Relaxed surfaces of CrNaP2S6 (Fdd2)

Miller indices refer to the conventional cell with roughly a = 10.7 Å, b = 8.1 Å, c = 21.9 Å. A slab's termination, or an adsorbate's site, needn't be the most stable one. Unless it was free, the lattice is the bulk crystal's, which may come from another functional.

A (010) slab (6 Cr, 6 Na, 12 P and 36 S atoms, net moment 18 μB), relaxed in r2SCAN with the first 22 atoms held:
60
Lattice="10.7534 0 0 -5.3767 10.4785 0 0 0 27.4238" pbc="T T F"
S -0.13 1.744 11.612
S 5.397 8.9 11.609
S -0.257 5.556 11.947
Cr -2.688 5.298 11.952
Na 2.688 5.25 11.952
S 5.634 5.556 11.956
S 5.507 1.744 12.291
S -0.02 8.9 12.295
P 7.445 1.91 12.876
P -0.62 7.149 13.129
S 8.045 3.66 13.71
S -2.558 6.983 13.713
S 2.945 0.317 14.049
Na 0 0.011 14.053
Cr 5.377 0.059 14.053
S 7.808 0.317 14.058
S 2.709 3.66 14.396
S 2.558 6.983 14.393
P 0.62 7.149 14.977
P 3.308 1.91 15.231
S 5.246 1.744 15.815
S 0.02 8.9 15.812
S 1.65 5.128 6.707
S 3.682 2.422 7.545
S 5.217 5.494 7.793
S 0.3 1.581 7.958
S 5.267 8.869 8.046
Cr 3.064 4.76 8.18
Na -0.415 4.352 8.464
P 2.147 1.895 8.757
P 4.76 7.129 8.918
S 2.821 6.812 9.446
Na 5.375 0.949 9.533
Cr 0.021 0.025 9.823
S 8.321 0.32 9.825
S 2.467 0.25 9.879
S 2.012 3.662 9.876
S 8.1 3.654 10.156
S -2.815 6.984 10.217
P 6.002 7.146 10.769
P 8.692 1.899 11.024
Na -2.674 5.335 16.141
S 5.166 5.48 16.064
Cr 2.73 5.306 16.163
S 0.29 5.582 16.201
S 5.533 8.808 16.375
S 0.126 1.731 16.504
P 2.071 1.966 17.095
P 4.895 7.08 17.272
S 2.977 6.978 17.887
S 2.628 3.698 17.951
Na 5.306 0 18.135
Cr -5.327 10.392 18.133
S 8.304 0.146 18.331
S 2.396 0.394 18.337
S -2.649 6.729 18.602
P 6.219 7.068 19.065
P 9.429 1.304 19.514
S 5.64 8.8 19.942
S 8.765 2.633 20.71

A (113) slab (6 Cr, 6 Na, 12 P and 36 S atoms, net moment 16 μB), relaxed in r2SCAN with the first 24 atoms held:
60
Lattice="6.8241 0 0 -0.9393 14.4383 0 0 0 29.0413" pbc="T T F"
S 0.16 12.348 11.796
Cr 0 0.043 11.926
S 5.842 2.275 12.02
S 2.737 7.343 12.216
S 1.891 3.973 13.016
Cr 0.824 6.123 13.128
S 3.966 13.641 13.188
S -0.363 8.245 13.338
S 0.982 0.255 14.151
P 3.179 7.704 14.15
Na 1.649 12.169 14.296
S 5.735 5.278 14.394
S 3.137 9.681 14.609
P 5.294 7.229 14.652
P 4.98 14.31 14.797
S 2.012 6.446 15.236
Na 3.412 3.81 15.498
S 4.933 1.341 15.792
S -0.669 11.14 15.825
P 5.141 12.783 16.408
S 5.335 7.792 16.602
Cr 4.236 9.925 16.732
S 3.254 12.158 16.825
S 1.089 2.787 17.022
S 2.539 8.843 7.532
S 4.191 11.676 7.573
S 6.452 3.695 8.424
S 1.152 12.389 8.401
Cr 2.42 10.498 8.677
S 2.718 4.702 9.341
Na 4.201 2.309 9.381
P 4.739 12.097 9.458
P 0.804 4.392 9.839
S 0.544 9.658 9.906
P 0.033 11.598 9.931
S 4.697 14.078 9.852
S 3.634 10.76 10.575
S -0.074 5.964 10.888
S 1.895 1.228 11.012
P 0.908 2.932 11.528
Na 4.257 5.024 11.674
Cr 5.995 1.611 17.949
S -0.764 13.86 17.864
S 4.812 3.727 18.121
S 2.415 9.136 18.113
P 1.534 3.159 18.943
S 5.275 10.201 18.913
Na 1.525 12.868 19.033
Na 0.125 7.839 19.114
S 4.127 0.796 19.259
S 1.459 5.192 19.281
P 3.65 2.748 19.478
P 3.435 9.814 19.776
S 0.361 1.955 20.04
S 4.784 6.71 20.687
S 2.585 11.23 20.859
Cr 2.88 5.576 21.019
S 3.72 3.391 21.39
P 3.81 8.404 21.465
S 1.911 7.536 21.729
